Relaxed point defects in SrScCuS3 (Cmcm)

Each is one defect in a periodic cell, named by the atoms that it adds and removes. Nearby atoms may have rearranged, and its site needn't be the most stable one. Unless it was free, the lattice is the bulk crystal's, which may come from another functional.

Cu in place of one Sr atom (Cu11S30Sc10Sr9, charge -1), loosely relaxed in r2SCAN:
60
Lattice="0 0 9.7445 -9.5681 -6.4526 0 9.5681 -6.4526 0" pbc="T T T"
Sc -5.726 -6.475 0.008
Sc 5.726 -6.474 0.007
Sc -1.948 -6.413 0.049
Sc 1.947 -6.412 0.05
Sc -0.001 -0.086 0.038
Cu 0.001 -10.131 0.272
S -1.918 -11.238 0.572
S 1.92 -11.239 0.571
S -3.874 -4.721 0.579
S 0.001 -4.711 0.569
S 3.876 -4.722 0.58
S -5.725 -7.393 2.443
S 5.726 -7.392 2.443
S -1.887 -7.331 2.439
S 1.887 -7.332 2.44
Cu -3.808 -6.051 2.445
Cu 3.808 -6.051 2.445
Cu 0 -6.023 2.438
Sr -3.655 -9.622 2.507
Sr 3.658 -9.621 2.502
Cu -7.672 -6.063 2.461
Cu 7.673 -6.062 2.462
Sr -1.95 -3.201 2.46
Sr 1.95 -3.202 2.462
S -0.001 -0.956 2.464
S -3.853 -4.734 4.321
S -0.001 -4.71 4.317
S 3.851 -4.735 4.323
S -1.924 -11.252 4.358
S 1.923 -11.25 4.356
Sc 0.001 -12.884 4.879
Sc -5.759 -6.447 4.876
Sc -1.899 -6.444 4.852
Sc 1.9 -6.444 4.853
Sc 5.76 -6.449 4.877
S -3.818 -8.153 5.442
S 3.821 -8.153 5.443
S 0.001 -8.131 5.444
S -1.914 -1.728 5.463
S 1.918 -1.727 5.463
Sr -1.918 -9.702 7.187
Sr 1.918 -9.701 7.185
S 0 -11.987 7.347
Cu -7.656 -6.851 7.327
Cu 7.656 -6.852 7.327
Cu -3.821 -6.834 7.316
Cu 0 -6.822 7.273
Cu 3.822 -6.835 7.317
S -5.743 -5.534 7.327
S -1.92 -5.512 7.324
S 1.919 -5.511 7.326
S 5.743 -5.533 7.329
Sr -3.837 -3.264 7.311
Sr 0 -3.27 7.301
Sr 3.837 -3.264 7.31
S -3.805 -8.164 9.177
S 3.803 -8.164 9.179
S -0.001 -8.093 9.175
S -1.928 -1.738 9.186
S 1.927 -1.737 9.186

Cu in place of one Sc atom (Cu11S30Sc9Sr10, charge -2), loosely relaxed in r2SCAN:
60
Lattice="0 0 9.7445 -9.5681 -6.4526 0 9.5681 -6.4526 0" pbc="T T T"
Sc -1.929 -6.452 -0.001
Cu -8.665 -6.541 0.181
S -2.108 -11.112 0.588
S 2.08 -11.095 0.565
S -3.799 -4.765 0.586
S 3.762 -4.766 0.575
S -0.015 -4.743 0.573
Sr -0.033 -9.775 2.227
Sr -3.865 -9.672 2.441
S -1.907 -7.416 2.438
S 1.861 -7.425 2.439
S 5.698 -7.375 2.447
Cu -3.806 -6.087 2.441
Cu -0.02 -6.068 2.439
Cu 3.754 -6.089 2.433
Cu 7.611 -6.055 2.407
Sr -1.905 -3.115 2.351
Sr 1.873 -3.143 2.41
S -0.018 -0.869 2.381
Sr 3.826 -9.648 2.492
S -5.731 -7.387 2.452
Cu -7.612 -6.059 2.46
S -1.94 -11.189 4.299
S 1.906 -11.186 4.306
S -3.825 -4.75 4.296
S 3.784 -4.75 4.293
S -0.024 -4.736 4.287
Sc -5.761 -6.455 4.875
Sc -1.908 -6.453 4.872
Sc 1.87 -6.45 4.87
Sc 5.743 -6.45 4.866
Sc 9.542 -6.44 4.879
S -3.82 -8.152 5.449
S 3.786 -8.151 5.443
S -1.928 -1.707 5.422
S 1.901 -1.707 5.444
S -0.021 -8.162 5.452
Sr 3.833 -3.259 7.238
S -0.017 -12.024 7.313
Sr 1.862 -9.765 7.326
Cu -7.665 -6.842 7.344
Cu -3.814 -6.816 7.304
Cu -0.022 -6.836 7.303
Cu 3.754 -6.816 7.306
Cu 7.626 -6.846 7.33
S -5.747 -5.525 7.298
S -1.911 -5.492 7.304
S 1.86 -5.48 7.3
S 5.7 -5.534 7.285
Sr -3.862 -3.234 7.279
Sr -1.907 -9.793 7.392
Sr -0.04 -3.137 7.499
S -2.101 -1.788 9.143
S -0.019 -8.16 9.17
S -3.801 -8.139 9.16
S 3.755 -8.145 9.159
S 2.089 -1.84 9.169
Sc -5.734 -6.455 9.74
Sc 1.913 -6.453 9.743
Sc 5.78 -6.453 9.738

Cu in place of one Sc atom (Cu11S30Sc9Sr10, charge -1, atomic moments summing to 0.9 μB), loosely relaxed in r2SCAN:
60
Lattice="0 0 9.7445 -9.5681 -6.4526 0 9.5681 -6.4526 0" pbc="T T T"
Sc -5.715 -6.456 0.008
Sc -1.925 -6.451 -0.001
Cu -8.727 -6.629 0.278
S -2.098 -11.113 0.567
S 2.032 -11.143 0.59
S -3.817 -4.761 0.583
S 3.769 -4.775 0.571
S -0.013 -4.742 0.567
Sr -0.041 -9.742 2.239
Sr -1.915 -3.141 2.349
Sr -3.863 -9.673 2.431
S -1.916 -7.401 2.437
S 1.87 -7.414 2.433
S 5.725 -7.375 2.431
Cu -3.824 -6.082 2.441
Cu -0.02 -6.07 2.434
Cu 3.783 -6.097 2.431
Cu 7.656 -6.06 2.359
Sr 1.892 -3.189 2.426
S 0.007 -0.866 2.363
Sr 3.828 -9.637 2.48
S -5.739 -7.392 2.464
Cu -7.596 -6.044 2.513
S -1.935 -11.196 4.262
S 1.909 -11.168 4.332
S 3.789 -4.752 4.293
S -3.831 -4.745 4.299
S -0.022 -4.732 4.283
Sc -0.031 -12.865 4.895
Sc 1.871 -6.454 4.865
Sc 5.743 -6.45 4.855
Sc -5.747 -6.445 4.889
Sc -1.91 -6.448 4.872
S -0.025 -8.159 5.449
S -3.821 -8.145 5.447
S 3.798 -8.147 5.434
S -1.912 -1.696 5.401
S 1.891 -1.676 5.479
Sr 3.846 -3.271 7.223
S -0.033 -11.992 7.301
Sr 1.876 -9.734 7.304
Cu 7.655 -6.854 7.323
Cu -3.83 -6.812 7.307
Cu -0.02 -6.831 7.303
Cu 3.779 -6.816 7.304
S -5.766 -5.529 7.321
S -1.919 -5.502 7.306
S 1.872 -5.492 7.296
S 5.722 -5.54 7.274
Sr -3.853 -3.235 7.275
Sr -1.929 -9.756 7.374
Cu -7.732 -6.825 7.409
Sr -0.06 -3.172 7.457
S -2.089 -1.788 9.133
S -0.022 -8.161 9.167
S 3.76 -8.156 9.153
S -3.818 -8.136 9.166
S 2.065 -1.839 9.163
Sc 1.916 -6.454 9.74
Sc 5.781 -6.454 9.726

Sc in place of one S atom (Cu10S29Sc11Sr10, charge +1, atomic moments summing to 1.3 μB), loosely relaxed in r2SCAN:
60
Lattice="0 0 9.7445 -9.5681 -6.4526 0 9.5681 -6.4526 0" pbc="T T T"
Sc -5.683 -6.509 0.028
Sc 5.688 -6.51 0.029
Sc -1.9 -6.418 0.028
Sc 1.905 -6.419 0.029
S -2.005 -11.286 0.51
S 2.01 -11.292 0.508
S 3.784 -4.779 0.649
S -3.78 -4.783 0.652
S 0.002 -4.777 0.651
Sr 0.008 -9.621 1.483
Sr -3.829 -9.639 2.463
Sr 3.833 -9.638 2.467
S -5.748 -7.326 2.497
S 5.75 -7.327 2.494
Cu -3.741 -6.106 2.512
Cu -0.001 -6.082 2.527
Cu 3.739 -6.107 2.508
Cu -7.667 -5.965 2.505
Cu 7.669 -5.967 2.499
Sr -1.886 -3.146 2.476
Sr 1.888 -3.146 2.477
S 0.001 -0.847 2.467
S -1.806 -7.514 2.614
S 1.81 -7.511 2.607
S -1.807 -11.007 4.337
S 1.781 -10.987 4.328
S -3.859 -4.689 4.319
S 0.001 -4.677 4.335
S 3.859 -4.692 4.316
Sc -0.022 -8.967 4.462
Sc -0.003 -12.848 4.908
Sc -5.689 -6.464 4.941
Sc 5.698 -6.456 4.937
Sc -1.975 -6.306 4.948
Sc 1.979 -6.314 4.948
S -1.906 -1.658 5.44
S 1.911 -1.651 5.437
S -3.843 -8.146 5.508
S 3.852 -8.144 5.5
Cu -0.002 -7.242 6.721
Cu -7.65 -6.829 7.325
Cu 7.653 -6.833 7.326
S -5.714 -5.539 7.349
S 5.716 -5.54 7.349
Sr -3.807 -3.27 7.289
Sr 0.011 -3.266 7.253
Sr 3.794 -3.274 7.287
S 0 -11.969 7.355
Sr -1.981 -9.74 7.427
Sr 1.988 -9.733 7.405
Cu -3.802 -6.845 7.386
Cu 3.808 -6.849 7.383
S -1.873 -5.554 7.366
S 1.877 -5.56 7.364
S 0.003 -8.045 8.938
S -3.802 -8.188 9.249
S 3.802 -8.188 9.248
S -1.924 -1.749 9.177
S 1.928 -1.745 9.179
Sc 0.004 -0.118 9.725

Sc in place of one S atom (Cu10S29Sc11Sr10, charge +3), loosely relaxed in r2SCAN:
60
Lattice="0 0 9.7445 -9.5681 -6.4526 0 9.5681 -6.4526 0" pbc="T T T"
Sc -5.678 -6.5 0.026
Sc 5.684 -6.5 0.025
Sc -1.888 -6.4 0.017
Sc 1.891 -6.404 0.018
S -2.017 -11.282 0.507
S 2.022 -11.287 0.509
S -3.757 -4.789 0.645
S 0.002 -4.771 0.646
S 3.759 -4.791 0.635
Sr 0.007 -9.678 1.452
Sr -3.86 -9.626 2.431
Sr 3.853 -9.624 2.428
Sr -1.891 -3.104 2.444
Sr 1.898 -3.108 2.444
S -5.746 -7.29 2.507
S 5.748 -7.291 2.502
Cu -3.739 -6.096 2.512
Cu -0.001 -6.054 2.531
Cu 3.741 -6.094 2.508
Cu -7.664 -5.936 2.523
Cu 7.667 -5.94 2.514
S 0.002 -0.804 2.469
S -1.768 -7.528 2.667
S 1.769 -7.523 2.659
S -1.733 -10.88 4.298
S 1.717 -10.87 4.302
S -3.856 -4.681 4.323
S 0 -4.666 4.346
S 3.856 -4.686 4.325
Sc -0.01 -8.961 4.429
Sc 0 -12.829 4.906
Sc -2.004 -6.233 4.941
Sc 2.007 -6.238 4.937
Sc -5.644 -6.523 4.958
Sc 5.654 -6.514 4.957
S -1.912 -1.62 5.421
S 1.917 -1.622 5.425
S -3.79 -8.136 5.506
S 3.797 -8.132 5.5
Cu 0.002 -7.269 6.694
S 0 -11.942 7.34
Cu -7.652 -6.805 7.313
Cu 7.654 -6.805 7.313
S -5.691 -5.546 7.33
S 5.694 -5.546 7.329
Sr -3.786 -3.272 7.336
Sr 3.802 -3.273 7.336
Sr -0.009 -3.243 7.258
Cu -3.794 -6.857 7.394
Cu 3.797 -6.858 7.389
S -1.84 -5.589 7.353
S 1.842 -5.589 7.35
Sr -2.024 -9.771 7.493
Sr 2.019 -9.77 7.484
S 0 -8.059 8.92
S -1.923 -1.727 9.169
S 1.924 -1.729 9.166
S -3.793 -8.168 9.28
S 3.797 -8.172 9.272
Sc 0.002 -0.116 9.715

Sc in place of one S atom (Cu10S29Sc11Sr10, charge +5), relaxed in r2SCAN:
60
Lattice="0 0 9.7445 -9.5681 -6.4526 0 9.5681 -6.4526 0" pbc="T T T"
Sc -1.969 -6.358 0.055
Sc 1.973 -6.357 0.054
S -1.92 -11.235 0.568
S 1.925 -11.231 0.563
S -3.836 -4.709 0.561
S 0.002 -4.74 0.551
S 3.842 -4.707 0.56
Sr 0.003 -9.52 1.823
Sr -3.829 -9.56 2.389
Sr 3.832 -9.562 2.388
Cu -7.682 -6.071 2.433
Cu 7.681 -6.079 2.432
Cu -3.828 -6.019 2.431
Cu 0.001 -6.034 2.444
Cu 3.828 -6.019 2.431
Sr -1.918 -3.166 2.359
Sr 1.919 -3.165 2.355
S 0.002 -0.922 2.369
S -5.761 -7.318 2.464
S -1.898 -7.338 2.516
S 1.9 -7.339 2.515
S 5.758 -7.32 2.462
S -1.837 -11.118 4.206
S 1.821 -11.099 4.204
S -3.924 -4.653 4.277
S 3.925 -4.652 4.278
S 0.001 -4.762 4.351
Sc -2.105 -6.177 4.824
Sc 2.107 -6.177 4.821
Sc 0.001 -0.27 4.784
Sc -5.637 -6.544 4.902
Sc 5.64 -6.544 4.902
Sc -0.016 -10.094 5.266
S -1.937 -1.703 5.435
S 1.942 -1.7 5.436
S -3.659 -8.171 5.483
S 3.672 -8.165 5.483
S 0 -11.768 7.096
Cu -3.843 -6.871 7.334
Cu 3.849 -6.87 7.341
Cu -7.688 -6.766 7.254
Cu 7.692 -6.767 7.252
S -5.712 -5.553 7.273
S 5.717 -5.552 7.276
S -1.937 -5.539 7.288
S 1.941 -5.542 7.289
Sr 0.002 -3.261 7.333
Sr -3.797 -3.245 7.327
Sr 3.801 -3.246 7.329
Cu 0.002 -6.571 7.473
Sr 2.173 -9.756 7.836
Sr -2.172 -9.76 7.854
S 0 -8.147 8.992
S -1.885 -1.648 9.112
S 1.888 -1.647 9.11
S -3.893 -8.087 9.281
S 3.893 -8.093 9.284
Sc -5.75 -6.439 9.743
Sc 5.753 -6.441 9.743
Sc 0.001 -0.043 9.721

Sc in place of one S atom (Cu10S29Sc11Sr10, charge +2, atomic moments summing to 0.7 μB), relaxed in r2SCAN:
60
Lattice="0 0 9.7445 -9.5681 -6.4526 0 9.5681 -6.4526 0" pbc="T T T"
Sc -5.684 -6.507 0.03
Sc 5.69 -6.51 0.028
Sc -1.897 -6.414 0.029
Sc 1.904 -6.415 0.029
S -2 -11.286 0.509
S 2.009 -11.289 0.51
S -3.779 -4.786 0.642
S 0.002 -4.774 0.641
S 3.786 -4.783 0.634
Sr 0.009 -9.612 1.48
Sr -3.838 -9.634 2.438
Sr 3.841 -9.631 2.446
Sr -1.901 -3.129 2.443
Sr 1.902 -3.13 2.443
S -5.747 -7.312 2.502
S 5.749 -7.313 2.496
Cu -3.738 -6.1 2.509
Cu 0 -6.07 2.525
Cu 3.741 -6.097 2.503
Cu -7.669 -5.961 2.505
Cu 7.673 -5.967 2.495
S 0.003 -0.842 2.469
S -1.802 -7.504 2.637
S 1.811 -7.494 2.62
S -1.806 -11.004 4.331
S 1.76 -10.971 4.321
S -3.859 -4.685 4.318
S 0.001 -4.653 4.325
S 3.856 -4.685 4.314
Sc -0.041 -9.077 4.496
Sc -0.001 -12.875 4.912
Sc -5.664 -6.496 4.949
Sc 5.682 -6.481 4.943
Sc -1.97 -6.254 4.927
Sc 1.978 -6.266 4.922
S -1.92 -1.658 5.435
S 1.926 -1.652 5.433
S -3.787 -8.14 5.502
S 3.798 -8.134 5.491
Cu -0.001 -7.2 6.711
S 0.001 -11.977 7.348
Cu -7.651 -6.838 7.323
Cu 7.654 -6.841 7.324
S -5.708 -5.552 7.339
S 1.86 -5.578 7.35
S 5.711 -5.553 7.34
Sr -3.81 -3.28 7.318
Sr 0.007 -3.263 7.279
Sr 3.805 -3.284 7.317
Cu -3.803 -6.856 7.386
Cu 3.804 -6.857 7.381
S -1.86 -5.572 7.355
Sr -1.994 -9.771 7.496
Sr 1.998 -9.765 7.471
S 0.002 -8.047 8.926
S -1.925 -1.748 9.18
S 1.931 -1.745 9.181
S -3.799 -8.181 9.259
S 3.801 -8.184 9.254
Sc 0.004 -0.119 9.724

Sc in place of one S atom (Cu10S29Sc11Sr10, charge +4, atomic moments summing to 0.4 μB), loosely relaxed in r2SCAN:
60
Lattice="0 0 9.7445 -9.5681 -6.4526 0 9.5681 -6.4526 0" pbc="T T T"
Sc -1.934 -6.36 0.05
Sc 1.936 -6.36 0.05
S 1.931 -11.213 0.549
S -1.928 -11.218 0.553
S -3.82 -4.704 0.57
S 0.002 -4.725 0.596
S 3.823 -4.702 0.569
Sr 0.002 -9.534 1.844
Sr -3.851 -9.566 2.409
Sr 3.855 -9.568 2.405
Cu -7.674 -6.041 2.433
Cu -3.819 -6.024 2.436
Cu 3.82 -6.023 2.436
Cu 7.677 -6.049 2.432
Sr -1.916 -3.164 2.411
Sr 1.918 -3.164 2.411
S 0.003 -0.894 2.37
S -1.899 -7.359 2.511
S 1.901 -7.36 2.51
S -5.765 -7.305 2.462
S 5.764 -7.306 2.461
Cu 0.001 -6.049 2.491
S -1.837 -11.071 4.207
S 1.826 -11.057 4.207
S -3.872 -4.684 4.302
S 3.872 -4.685 4.303
S 0.001 -4.737 4.353
Sc -2.041 -6.272 4.85
Sc 2.042 -6.272 4.848
Sc 0.002 -0.208 4.791
Sc -5.637 -6.52 4.905
Sc 5.641 -6.519 4.905
Sc -0.011 -9.963 5.262
S -1.919 -1.68 5.439
S 1.925 -1.676 5.435
S -3.748 -8.171 5.486
S 3.755 -8.166 5.484
S 0.001 -11.725 7.093
Cu 0 -6.997 7.108
Cu -3.849 -6.853 7.342
Cu 3.854 -6.854 7.346
Cu -7.692 -6.741 7.253
Cu 7.698 -6.738 7.252
S -1.866 -5.622 7.301
S 1.868 -5.629 7.301
S -5.72 -5.519 7.279
S 5.723 -5.518 7.282
Sr -3.779 -3.277 7.315
Sr 0.009 -3.301 7.337
Sr 3.772 -3.277 7.314
Sr -2.141 -9.691 7.823
Sr 2.148 -9.685 7.806
S 0.001 -8.092 9.081
S -1.881 -1.638 9.098
S 1.884 -1.636 9.101
S -3.901 -8.084 9.281
S 3.899 -8.089 9.284
Sc -5.745 -6.425 9.738
Sc 5.745 -6.428 9.739
Sc 0.002 -0.023 9.712

Sc in place of one Sr atom (Cu10S30Sc11Sr9, charge +1), loosely relaxed in r2SCAN:
60
Lattice="0 0 9.7445 -9.5681 -6.4526 0 9.5681 -6.4526 0" pbc="T T T"
Sc 0 -12.878 0.037
Sc -5.7 -6.483 0.001
Sc 5.7 -6.487 0
S 1.823 -11.054 0.646
S -1.818 -11.05 0.641
S 0.001 -4.767 0.572
S -3.831 -4.748 0.608
S 3.833 -4.749 0.607
Sc 0.003 -9.341 1.454
S -1.81 -7.543 2.36
S 1.811 -7.544 2.358
S -5.739 -7.358 2.438
S 5.74 -7.355 2.436
Cu -3.757 -6.135 2.43
Cu 0.001 -6.124 2.422
Cu 3.755 -6.137 2.43
Cu 7.679 -6.01 2.446
Cu -7.681 -6.016 2.45
Sr -1.923 -3.172 2.463
Sr 1.922 -3.172 2.461
S -0.002 -0.91 2.457
Sr -3.81 -9.675 2.57
Sr 3.813 -9.676 2.574
S -3.783 -4.802 4.29
S -0.001 -4.783 4.265
S 3.781 -4.802 4.287
S -1.932 -11.223 4.36
S 1.93 -11.223 4.359
Sc -0.001 -12.872 4.884
Sc -5.767 -6.455 4.882
Sc -1.893 -6.488 4.861
Sc 1.893 -6.487 4.861
Sc 5.768 -6.453 4.881
S -3.833 -8.167 5.428
S 0.001 -8.16 5.435
S 3.835 -8.166 5.427
S -1.91 -1.716 5.461
S 1.913 -1.719 5.466
Sr -1.937 -9.745 7.177
Sr 1.934 -9.743 7.169
Cu 0.001 -6.764 7.212
S 0 -11.973 7.345
Cu -3.826 -6.851 7.302
Cu 3.825 -6.85 7.3
Cu -7.648 -6.832 7.329
Cu 7.649 -6.833 7.328
S -5.73 -5.523 7.34
S -1.923 -5.52 7.29
S 1.923 -5.516 7.289
S 5.73 -5.524 7.34
Sr -3.816 -3.243 7.308
Sr -0.007 -3.225 7.342
Sr 3.828 -3.242 7.311
S -0.001 -8.136 9.055
S -3.828 -8.154 9.173
S 3.827 -8.159 9.168
S -1.914 -1.665 9.219
S 1.913 -1.666 9.217
Sc -1.977 -6.386 9.728
Sc 1.977 -6.386 9.726

Sc in place of one Cu atom (Cu9S30Sc11Sr10, charge +2), loosely relaxed in r2SCAN:
60
Lattice="0 0 9.7445 -9.5681 -6.4526 0 9.5681 -6.4526 0" pbc="T T T"
S -1.915 -11.188 0.559
S 1.921 -11.188 0.559
S -3.817 -4.738 0.557
S 0.001 -4.726 0.56
S 3.827 -4.741 0.554
Sr 0.003 -9.81 2.435
Sr -3.865 -9.712 2.436
Sr 3.871 -9.712 2.431
S -2.008 -7.455 2.432
S 2.014 -7.457 2.431
S -5.713 -7.352 2.435
S 5.719 -7.35 2.433
Sc 0.004 -6.196 2.437
Cu -7.633 -6.059 2.434
Cu 7.638 -6.059 2.433
Cu -3.825 -6.027 2.437
Cu 3.828 -6.025 2.438
Sr -1.96 -3.074 2.432
Sr 1.965 -3.076 2.433
S 0.003 -0.896 2.433
S -1.915 -11.187 4.307
S 1.919 -11.187 4.308
S -3.819 -4.742 4.319
S 0.002 -4.715 4.306
S 3.821 -4.739 4.319
Sc -9.565 -6.453 4.878
Sc -5.776 -6.44 4.873
Sc 5.78 -6.44 4.873
Sc -2.043 -6.479 4.977
Sc 2.045 -6.479 4.977
S 3.847 -8.167 5.449
S 0.003 -8.085 5.396
S -1.904 -1.708 5.429
S 1.911 -1.71 5.432
S -3.84 -8.169 5.451
S 0.002 -11.99 7.305
Sr -1.886 -9.732 7.309
Sr 1.89 -9.732 7.299
Cu -7.649 -6.845 7.307
Cu -3.825 -6.843 7.305
Cu 0.001 -6.83 7.307
Cu 3.827 -6.842 7.304
Cu 7.652 -6.845 7.305
S -5.742 -5.525 7.307
S -1.915 -5.497 7.302
S 1.918 -5.496 7.304
S 5.745 -5.525 7.304
Sr -3.818 -3.247 7.307
Sr 0 -3.194 7.306
Sr 3.825 -3.246 7.306
S -3.844 -8.173 9.156
S 3.846 -8.172 9.155
S 0.002 -8.084 9.217
S -1.908 -1.709 9.181
S 1.91 -1.709 9.182
Sc -2.046 -6.481 9.63
Sc 2.053 -6.48 9.631
Sc -5.772 -6.441 9.739
Sc 5.778 -6.441 9.738
Sc 0.002 -0.001 9.733
